Relaxed structures: P2/c Lu2WO6(001) on P43212 ZnP2(001)

2 cells of Lu2WO6(001) on 3 of ZnP2(001), with [010] along [100]; the film is strained by +1.4% and −3.3% in the plane and +1.1% along its normal. The learned potential PET-MAD placed the film on the substrate, for up to three pairs of terminations. DFT then relaxed up to 6 Å on each side of the interface, with the rest of the substrate held and the rest of the film rigid, and the same atoms of each slab alone.

The interface (32 Lu, 96 O, 48 P, 16 W and 24 Zn atoms), relaxed in r2SCAN+rVV10:
216
Lattice="5.0366 0 0 0 15.1099 0 0 0 53.76" pbc="T T F"
P 3.63 1.012 6.87
P 3.63 6.048 6.87
P 3.63 11.085 6.87
Zn 2.032 4.403 7.278
Zn 2.032 9.44 7.278
Zn 2.032 14.476 7.278
P 2.632 2.392 8.22
P 2.632 7.429 8.22
P 2.632 12.465 8.22
P 0.034 0.035 8.265
P 0.034 5.072 8.265
P 0.034 10.109 8.265
P 0.971 1.59 9.463
P 0.971 6.626 9.463
P 0.971 11.663 9.463
Zn 4.339 3.268 9.61
Zn 4.339 8.305 9.61
Zn 4.339 13.342 9.61
Zn 1.743 0.682 11.463
Zn 1.743 5.718 11.463
Zn 1.743 10.755 11.463
P 3.431 4.037 11.617
P 3.431 9.074 11.617
P 3.431 14.111 11.617
P 2.56 2.422 12.845
P 4.995 4.94 12.81
P 2.56 7.459 12.845
P 4.995 9.977 12.81
P 2.56 12.495 12.845
P 4.995 15.014 12.81
P 4.124 1.519 14.039
P 4.124 6.556 14.039
P 4.124 11.592 14.039
Zn 0.775 3.2 14.193
Zn 0.775 8.237 14.193
Zn 0.775 13.273 14.193
Zn 3.2 0.775 16.054
Zn 3.2 5.812 16.054
Zn 3.2 10.848 16.054
P 1.519 4.124 16.208
P 1.519 9.161 16.208
P 1.519 14.197 16.208
P 2.422 2.56 17.402
P 4.94 4.995 17.437
P 2.422 7.597 17.402
P 4.94 10.032 17.437
P 2.422 12.633 17.402
P 4.94 15.068 17.437
P 4.045 3.413 18.624
P 4.037 13.506 18.637
P 4.036 8.475 18.655
Zn 0.689 1.756 18.77
Zn 0.674 6.773 18.766
Zn 0.692 11.81 18.816
Zn 3.257 14.485 20.605
Zn 3.319 4.225 20.682
P 1.628 5.904 20.721
Zn 3.302 9.449 20.678
P 1.594 1.079 20.793
P 1.594 11.118 20.881
P 0.007 0.157 21.919
P 2.407 7.582 21.924
P 0.109 4.993 21.974
P 2.475 12.809 22.047
P 0.027 10.213 22.096
P 2.491 2.579 22.156
Zn 4.341 6.904 22.948
P 0.968 8.526 23.197
P 0.931 13.792 23.206
P 0.91 3.469 23.34
Zn 4.236 1.711 23.526
Zn 4.202 11.983 23.519
O 2.528 10.848 24.387
O 3.764 1.037 25.238
O 0 12.005 25.355
Lu 1.965 0.004 25.537
O 0.318 5.349 25.481
O 2.728 5.453 25.573
Lu 1.536 7.326 25.619
O 1.151 2.147 25.763
W 1.622 11.253 25.839
W 1.531 3.978 25.899
O 2.419 13.034 25.949
O 0.921 9.444 25.95
O 2.978 3.481 27.099
O 0.497 14.75 27.079
Lu 4.442 1.661 27.21
O 0.296 7.274 27.24
O 2.928 10.855 27.22
Lu 4.065 5.533 27.311
Lu 4.15 13.016 27.291
O 2.8 7.582 27.414
O 0.499 3.903 27.525
Lu 4.482 9.397 27.538
O 2.963 0.071 27.583
O 0.435 11.369 27.751
O 1.037 1.469 28.78
W 1.565 14.804 28.848
O 2.633 5.553 28.947
W 1.532 7.237 28.881
O 1.065 9.001 28.925
O 2.666 13.114 28.949
Lu 1.926 3.471 29.205
Lu 1.928 11.095 29.215
O 0.145 6.094 29.329
O 0.14 13.71 29.293
O 3.591 2.146 29.518
O 3.559 9.638 29.552
O 2.102 7.437 30.628
O 2.102 14.992 30.628
O 0.528 3.39 30.829
O 0.528 10.945 30.829
Lu 3.769 6.063 30.932
Lu 3.769 13.617 30.932
O 3.05 4.015 31.184
O 3.05 11.57 31.184
O 4.66 0.58 31.321
W 4.12 2.32 31.295
O 4.66 8.135 31.321
W 4.12 9.875 31.295
O 0.143 5.703 32.512
O 0.143 13.258 32.512
O 2.712 1.974 32.575
O 2.712 9.529 32.575
Lu 1.267 0.273 32.784
Lu 1.536 4.051 32.785
Lu 1.267 7.828 32.784
Lu 1.536 11.606 32.785
O 2.711 6.128 32.994
O 2.711 13.683 32.994
O 0.146 2.397 33.055
O 0.146 9.952 33.055
O 4.664 7.523 34.248
O 4.664 15.078 34.248
W 4.118 5.786 34.273
W 4.118 13.341 34.273
O 3.045 4.085 34.389
O 3.045 11.64 34.389
Lu 3.77 2.042 34.633
Lu 3.77 9.597 34.633
O 0.521 4.709 34.738
O 0.521 12.264 34.738
O 2.105 0.665 34.944
O 2.105 8.22 34.944
O 3.584 5.988 36.05
O 3.584 13.543 36.05
O 0.125 1.941 36.255
O 0.125 9.496 36.255
Lu 1.917 4.611 36.358
Lu 1.917 12.166 36.358
O 2.641 2.563 36.609
O 2.641 10.118 36.609
W 1.569 0.87 36.721
O 1.027 6.686 36.746
W 1.569 8.425 36.721
O 1.027 14.241 36.746
O 0.506 4.254 37.936
O 0.506 11.809 37.936
O 2.975 0.525 38.002
O 2.975 8.08 38.002
Lu 4.154 2.601 38.212
Lu 4.421 6.377 38.207
Lu 4.154 10.155 38.212
Lu 4.421 13.932 38.207
O 2.975 4.678 38.416
O 2.975 12.233 38.416
O 0.506 0.948 38.481
O 0.506 8.503 38.481
W 1.57 4.337 39.699
O 1.025 6.074 39.672
W 1.57 11.892 39.699
O 1.025 13.629 39.672
O 2.642 2.639 39.814
O 2.642 10.194 39.814
Lu 1.921 0.591 40.059
Lu 1.921 8.146 40.059
O 0.128 3.263 40.163
O 0.128 10.818 40.163
O 3.582 6.765 40.368
O 3.582 14.32 40.368
O 2.148 4.537 41.447
O 2.148 12.092 41.447
O 0.477 0.538 41.664
O 0.477 8.093 41.664
Lu 3.811 3.122 41.848
Lu 3.811 10.677 41.848
O 3.01 1.059 42.107
O 4.681 5.235 42.1
W 4.143 6.981 42.114
O 3.01 8.614 42.107
O 4.681 12.79 42.1
W 4.143 14.536 42.114
O 0.271 2.874 43.327
O 0.271 10.429 43.327
Lu 1.255 4.827 43.539
Lu 1.255 12.382 43.539
O 2.9 6.483 43.583
O 2.9 14.038 43.583
Lu 1.587 1.287 43.818
Lu 1.587 8.842 43.818
O 0.344 7.033 43.854
O 0.344 14.588 43.854
O 2.821 3.335 43.96
O 2.821 10.89 43.96
O 3.144 1.124 45.262
O 4.918 4.721 45.272
Lu 4.058 6.778 45.335
O 3.144 8.679 45.262
O 4.918 12.276 45.272
Lu 4.058 14.333 45.335
W 4.115 2.905 45.398
W 4.115 10.46 45.398
O 0.462 1.782 45.755
O 0.462 9.337 45.755
O 3.353 3.357 46.861
O 3.353 10.912 46.861

The strained slab of P2/c Lu2WO6(001) alone (32 Lu, 96 O and 16 W atoms), relaxed in r2SCAN+rVV10:
144
Lattice="5.0366 0 0 0 15.1099 0 0 0 35.84" pbc="T T F"
O 2.295 3.403 6.63
O 2.31 10.902 6.59
O 0.081 12.247 7.723
O 0.345 5.157 7.814
W 1.619 3.838 8.14
Lu 1.513 7.242 8.118
W 1.546 11.253 8.077
O 0.812 1.999 8.22
O 0.829 9.413 8.232
Lu 1.718 15.063 8.154
O 2.695 5.535 8.262
O 2.432 13.1 8.272
O 2.928 3.332 9.514
O 2.878 10.868 9.514
O 0.333 14.739 9.542
Lu 4.1 12.897 9.606
O 0.264 7.218 9.675
Lu 4.143 5.396 9.761
O 2.837 0.206 9.874
Lu 4.478 1.829 9.921
O 2.748 7.688 9.87
Lu 4.438 9.376 9.925
O 0.445 3.796 10.095
O 0.368 11.319 10.16
O 1.032 1.434 11.325
W 1.54 7.249 11.329
O 2.668 13.16 11.33
W 1.548 14.778 11.324
O 2.68 5.58 11.381
O 1.005 8.999 11.362
Lu 1.9 3.533 11.616
Lu 1.888 11.075 11.589
O 0.186 6.083 11.801
O 0.141 13.711 11.751
O 3.562 2.137 11.975
O 3.539 9.669 11.985
O 2.106 7.447 13.07
O 2.106 15.002 13.07
O 0.532 3.4 13.271
O 0.532 10.955 13.271
Lu 3.773 6.073 13.375
Lu 3.773 13.628 13.375
O 3.054 4.025 13.627
O 3.054 11.58 13.627
W 4.124 2.331 13.738
W 4.124 9.885 13.738
O 4.664 0.591 13.764
O 4.664 8.146 13.764
O 2.716 1.984 15.018
O 0.147 5.714 14.954
O 2.716 9.539 15.018
O 0.147 13.268 14.954
Lu 1.271 0.283 15.226
Lu 1.54 4.062 15.227
Lu 1.271 7.838 15.226
Lu 1.54 11.617 15.227
O 2.715 6.138 15.436
O 2.715 13.693 15.436
O 0.15 2.407 15.497
O 0.15 9.962 15.497
W 4.122 5.796 16.715
O 4.668 7.533 16.691
W 4.122 13.351 16.715
O 4.668 15.088 16.691
O 3.049 4.096 16.831
O 3.049 11.651 16.831
Lu 3.774 2.052 17.076
Lu 3.774 9.607 17.076
O 0.525 4.719 17.18
O 0.525 12.274 17.18
O 2.109 0.675 17.387
O 2.109 8.23 17.387
O 3.588 5.998 18.492
O 3.588 13.553 18.492
O 0.129 1.951 18.698
O 0.129 9.506 18.698
Lu 1.921 4.621 18.801
Lu 1.921 12.176 18.801
O 2.645 2.574 19.052
O 2.645 10.129 19.052
W 1.573 0.881 19.163
O 1.031 6.697 19.188
W 1.573 8.436 19.163
O 1.031 14.252 19.188
O 2.979 0.535 20.445
O 0.51 4.265 20.379
O 2.979 8.09 20.445
O 0.51 11.819 20.379
Lu 4.425 6.388 20.649
Lu 4.425 13.943 20.649
Lu 4.157 2.611 20.654
Lu 4.157 10.166 20.654
O 0.51 0.958 20.924
O 2.979 4.688 20.858
O 0.51 8.513 20.924
O 2.979 12.243 20.858
W 1.574 4.347 22.141
O 1.029 6.084 22.115
W 1.574 11.902 22.141
O 1.029 13.639 22.115
O 2.646 2.649 22.257
O 2.646 10.204 22.257
Lu 1.925 0.601 22.501
Lu 1.925 8.156 22.501
O 0.132 3.274 22.606
O 0.132 10.829 22.606
O 3.586 6.775 22.811
O 3.586 14.33 22.811
O 2.152 4.548 23.89
O 2.152 12.102 23.89
O 0.481 0.548 24.107
O 0.481 8.103 24.107
Lu 3.815 3.132 24.291
Lu 3.815 10.687 24.291
O 3.014 1.069 24.549
O 4.684 5.245 24.543
O 3.014 8.624 24.549
O 4.684 12.8 24.543
W 4.147 6.992 24.556
W 4.147 14.547 24.556
O 0.275 2.884 25.769
O 0.275 10.439 25.769
Lu 1.259 4.838 25.981
O 2.904 6.493 26.025
Lu 1.259 12.393 25.981
O 2.904 14.048 26.025
Lu 1.591 1.297 26.261
O 0.348 7.043 26.297
Lu 1.591 8.852 26.261
O 0.348 14.598 26.297
O 2.825 3.345 26.403
O 2.825 10.9 26.403
O 3.148 1.134 27.705
O 4.922 4.732 27.715
O 3.148 8.689 27.705
O 4.922 12.287 27.715
W 4.12 2.915 27.841
Lu 4.062 6.789 27.778
W 4.12 10.47 27.841
Lu 4.062 14.344 27.778
O 0.466 1.793 28.198
O 0.466 9.348 28.198
O 3.357 3.368 29.303
O 3.357 10.922 29.303

The interface (32 Lu, 96 O, 48 P, 16 W and 24 Zn atoms), relaxed in r2SCAN+rVV10:
216
Lattice="5.0366 0 0 0 15.1099 0 0 0 53.76" pbc="T T F"
P 3.63 1.012 7.44
P 3.63 6.048 7.44
P 3.63 11.085 7.44
Zn 2.032 4.403 7.847
Zn 2.032 9.44 7.847
Zn 2.032 14.476 7.847
P 0.034 0.035 8.835
P 2.632 2.392 8.789
P 0.034 5.072 8.835
P 2.632 7.429 8.789
P 0.034 10.109 8.835
P 2.632 12.465 8.789
P 0.971 1.59 10.033
P 0.971 6.626 10.033
P 0.971 11.663 10.033
Zn 4.339 3.268 10.179
Zn 4.339 8.305 10.179
Zn 4.339 13.342 10.179
Zn 1.743 0.682 12.032
Zn 1.743 5.718 12.032
Zn 1.743 10.755 12.032
P 3.431 4.037 12.186
P 3.431 9.074 12.186
P 3.431 14.111 12.186
P 2.56 2.422 13.414
P 4.995 4.94 13.38
P 2.56 7.459 13.414
P 4.995 9.977 13.38
P 2.56 12.495 13.414
P 4.995 15.014 13.38
P 4.124 1.519 14.609
P 4.124 6.556 14.609
P 4.124 11.592 14.609
Zn 0.775 3.2 14.762
Zn 0.775 8.237 14.762
Zn 0.775 13.273 14.762
Zn 3.2 0.775 16.623
Zn 3.2 5.812 16.623
Zn 3.2 10.848 16.623
P 1.519 4.124 16.777
P 1.519 9.161 16.777
P 1.519 14.197 16.777
P 2.422 2.56 17.971
P 4.94 4.995 18.006
P 2.422 7.597 17.971
P 4.94 10.032 18.006
P 2.422 12.633 17.971
P 4.94 15.068 18.006
P 4.022 3.452 19.244
P 4.06 8.447 19.187
P 4.035 13.5 19.195
Zn 0.665 1.774 19.333
Zn 0.679 11.827 19.335
Zn 0.703 6.736 19.391
Zn 3.279 9.396 21.147
Zn 3.23 14.428 21.165
P 1.567 1.016 21.337
P 1.604 11.087 21.333
Zn 3.318 4.303 21.379
P 1.537 5.911 21.444
P 5.014 0.095 22.465
P 2.473 7.618 22.494
P 0.019 10.171 22.494
P 2.466 12.691 22.599
P 2.439 2.53 22.701
P 0.016 5.148 22.842
P 1.079 8.687 23.698
P 0.911 13.695 23.704
Zn 4.332 11.974 23.841
P 0.824 3.328 23.881
Zn 4.238 7.212 24.038
Zn 4.119 1.584 24.107
O 4.867 11.588 25.735
O 3.546 0.777 25.764
O 3.667 7.845 25.814
O 4.869 4.632 26.009
Lu 1.701 7.218 26.038
Lu 1.752 14.89 26.059
O 2.32 5.139 26.22
O 0.905 1.754 26.322
O 2.259 12.637 26.317
W 1.248 3.617 26.45
O 1.013 9.266 26.562
W 1.273 11.074 26.707
O 0.3 14.343 27.591
O 2.727 3.115 27.694
O 0.311 6.783 27.667
Lu 4.199 1.403 27.753
Lu 4.176 8.731 27.765
O 2.883 10.605 27.761
Lu 3.845 5.174 27.853
Lu 3.818 12.81 27.879
O 0.245 3.487 28.149
O 2.715 7.202 28.137
O 2.745 14.796 28.108
O 0.373 11.301 28.256
O 0.796 1.089 29.318
O 0.788 8.656 29.325
W 1.303 6.869 29.409
W 1.313 14.456 29.391
O 2.368 5.173 29.507
O 2.397 12.727 29.502
Lu 1.708 3.12 29.739
O 4.903 5.776 29.841
Lu 1.769 10.645 29.823
O 4.899 13.396 29.828
O 3.351 1.747 30.066
O 3.362 9.264 30.081
O 1.869 7.066 31.165
O 1.869 14.621 31.165
O 0.294 3.019 31.366
O 0.294 10.574 31.366
Lu 3.536 5.692 31.47
Lu 3.536 13.247 31.47
O 2.817 3.644 31.722
O 2.817 11.199 31.722
W 3.886 1.95 31.832
W 3.886 9.505 31.832
O 4.426 0.21 31.858
O 4.426 7.765 31.858
O 4.946 5.333 33.049
O 4.946 12.888 33.049
O 2.479 1.603 33.113
O 2.479 9.158 33.113
Lu 1.302 3.681 33.322
Lu 1.033 7.457 33.321
Lu 1.302 11.236 33.322
Lu 1.033 15.012 33.321
O 2.477 5.758 33.531
O 2.477 13.312 33.531
O 4.949 2.026 33.592
O 4.949 9.582 33.592
W 3.884 5.415 34.81
O 4.43 7.152 34.786
W 3.884 12.97 34.81
O 4.43 14.707 34.786
O 2.812 3.715 34.926
O 2.812 11.27 34.926
Lu 3.536 1.671 35.171
Lu 3.536 9.226 35.171
O 0.287 4.338 35.275
O 0.287 11.893 35.275
O 1.871 0.294 35.482
O 1.871 7.849 35.482
O 3.35 5.617 36.587
O 3.35 13.172 36.587
O 4.928 1.57 36.792
O 4.928 9.125 36.792
Lu 1.683 4.241 36.896
Lu 1.683 11.796 36.896
O 2.407 2.193 37.147
O 2.407 9.748 37.147
W 1.336 0.5 37.258
O 0.793 6.316 37.283
W 1.336 8.055 37.258
O 0.793 13.871 37.283
O 2.741 0.154 38.539
O 0.273 3.884 38.474
O 2.741 7.709 38.539
O 0.273 11.439 38.474
Lu 3.92 2.23 38.749
Lu 4.188 6.007 38.744
Lu 3.92 9.785 38.749
Lu 4.188 13.562 38.744
O 0.273 0.578 39.019
O 2.742 4.307 38.953
O 0.273 8.133 39.019
O 2.742 11.862 38.953
W 1.336 3.966 40.236
O 0.791 5.703 40.209
W 1.336 11.521 40.236
O 0.791 13.258 40.209
O 2.408 2.268 40.352
O 2.408 9.823 40.352
Lu 1.688 0.22 40.596
Lu 1.688 7.775 40.596
O 4.931 2.893 40.701
O 4.931 10.448 40.701
O 3.348 6.394 40.906
O 3.348 13.949 40.906
O 1.868 4.173 41.99
O 1.868 11.728 41.99
O 0.305 0.143 42.267
Lu 3.495 2.787 42.32
O 0.305 7.698 42.267
Lu 3.495 10.342 42.32
O 2.835 0.724 42.614
O 2.835 8.279 42.614
O 4.414 4.82 42.747
W 3.918 6.589 42.669
O 4.414 12.375 42.747
W 3.918 14.143 42.669
O 2.492 6.227 43.934
O 2.492 13.782 43.934
O 4.935 2.422 43.978
O 4.935 9.977 43.978
Lu 1.362 0.682 44.312
Lu 1.068 4.595 44.29
Lu 1.362 8.237 44.312
Lu 1.068 12.15 44.29
O 2.457 2.792 44.355
O 2.457 10.347 44.355
O 4.869 6.648 44.454
O 4.869 14.203 44.454
W 3.949 2.287 45.582
W 3.949 9.842 45.582
O 2.905 0.755 45.956
Lu 3.388 6.111 46.024
O 2.905 8.31 45.956
Lu 3.388 13.666 46.024
O 0.325 1.425 46.24
O 1.54 5.338 46.167
O 0.325 8.98 46.24
O 1.54 12.893 46.167
O 4.051 3.928 46.287
O 4.051 11.483 46.287

The strained slab of P2/c Lu2WO6(001) alone (32 Lu, 96 O and 16 W atoms), relaxed in r2SCAN+rVV10:
144
Lattice="5.0366 0 0 0 15.1099 0 0 0 33.6" pbc="T T F"
O 3.55 0.556 6.675
O 4.853 4.43 6.659
O 3.551 8.111 6.676
O 4.853 11.986 6.659
O 0.988 1.868 6.83
O 0.989 9.424 6.826
Lu 1.762 7.286 6.853
Lu 1.762 14.84 6.853
O 2.262 5.121 6.995
O 2.262 12.676 6.994
W 1.206 3.581 7.37
W 1.207 11.136 7.37
O 0.281 6.809 8.4
O 0.281 14.364 8.4
Lu 4.127 1.28 8.518
O 2.754 3.088 8.529
Lu 4.127 8.835 8.519
O 2.753 10.642 8.529
Lu 3.812 5.215 8.577
Lu 3.812 12.77 8.577
O 2.693 7.211 8.905
O 2.693 14.766 8.905
O 0.266 3.555 8.968
O 0.266 11.108 8.968
O 0.785 1.093 10.074
O 0.785 8.648 10.074
W 1.27 6.872 10.177
W 1.27 14.427 10.177
O 2.35 5.17 10.255
O 2.35 12.725 10.255
Lu 1.72 3.099 10.559
O 4.867 5.785 10.591
Lu 1.72 10.654 10.558
O 4.867 13.339 10.591
O 3.325 1.71 10.853
O 3.325 9.266 10.853
O 1.837 7.054 11.938
O 1.837 14.609 11.938
O 0.263 3.007 12.139
O 0.263 10.562 12.139
Lu 3.504 5.679 12.243
Lu 3.504 13.234 12.243
O 2.785 3.632 12.495
O 2.785 11.187 12.495
O 4.394 0.197 12.631
W 3.854 1.937 12.605
O 4.394 7.752 12.631
W 3.854 9.492 12.605
O 4.914 5.32 13.822
O 4.914 12.875 13.822
O 2.447 1.591 13.886
O 2.447 9.146 13.886
Lu 1.27 3.668 14.095
Lu 1.001 7.445 14.094
Lu 1.27 11.223 14.095
Lu 1.001 15 14.094
O 2.446 5.745 14.304
O 2.446 13.3 14.304
O 4.918 2.014 14.365
O 4.918 9.569 14.365
W 3.853 5.403 15.583
O 4.398 7.139 15.559
W 3.853 12.958 15.583
O 4.398 14.694 15.559
O 2.78 3.702 15.699
O 2.78 11.257 15.699
Lu 3.504 1.659 15.944
Lu 3.504 9.214 15.944
O 0.256 4.326 16.048
O 0.256 11.881 16.048
O 1.839 0.282 16.255
O 1.839 7.837 16.255
O 3.318 5.605 17.36
O 3.318 13.16 17.36
O 4.896 1.557 17.565
O 4.896 9.112 17.565
Lu 1.651 4.228 17.669
Lu 1.651 11.783 17.669
O 2.375 2.18 17.919
O 2.375 9.735 17.919
W 1.304 0.487 18.031
W 1.304 8.042 18.031
O 0.761 6.303 18.056
O 0.761 13.858 18.056
O 0.241 3.871 19.247
O 0.241 11.426 19.247
O 2.709 0.142 19.312
O 2.709 7.697 19.312
Lu 3.888 2.217 19.522
Lu 4.156 5.994 19.517
Lu 3.888 9.772 19.522
Lu 4.156 13.549 19.517
O 2.71 4.294 19.726
O 2.71 11.849 19.726
O 0.241 0.565 19.792
O 0.241 8.12 19.792
W 1.304 3.954 21.009
O 0.76 5.69 20.982
W 1.304 11.509 21.009
O 0.76 13.245 20.982
O 2.376 2.255 21.125
O 2.376 9.81 21.125
Lu 1.656 0.208 21.369
Lu 1.656 7.763 21.369
O 4.899 2.88 21.474
O 4.899 10.435 21.474
O 3.316 6.382 21.679
O 3.316 13.936 21.679
O 1.836 4.161 22.763
O 1.836 11.716 22.763
O 0.273 0.13 23.041
O 0.273 7.685 23.041
Lu 3.463 2.775 23.093
Lu 3.463 10.329 23.093
O 2.803 0.711 23.387
W 3.887 6.576 23.442
O 2.803 8.266 23.387
W 3.887 14.131 23.442
O 4.382 4.807 23.52
O 4.382 12.362 23.52
O 2.46 6.215 24.707
O 2.46 13.77 24.707
O 4.903 2.41 24.751
O 4.903 9.965 24.751
Lu 1.331 0.67 25.085
O 2.425 2.78 25.128
Lu 1.036 4.583 25.063
Lu 1.331 8.225 25.085
O 2.425 10.334 25.128
Lu 1.036 12.138 25.063
O 4.837 6.635 25.227
O 4.837 14.19 25.227
W 3.917 2.274 26.355
W 3.917 9.829 26.355
O 2.873 0.742 26.729
O 2.873 8.297 26.729
Lu 3.356 6.098 26.797
Lu 3.356 13.653 26.797
O 1.508 5.326 26.94
O 1.508 12.881 26.94
O 0.293 1.413 27.013
O 0.293 8.968 27.013
O 4.019 3.915 27.06
O 4.019 11.47 27.06
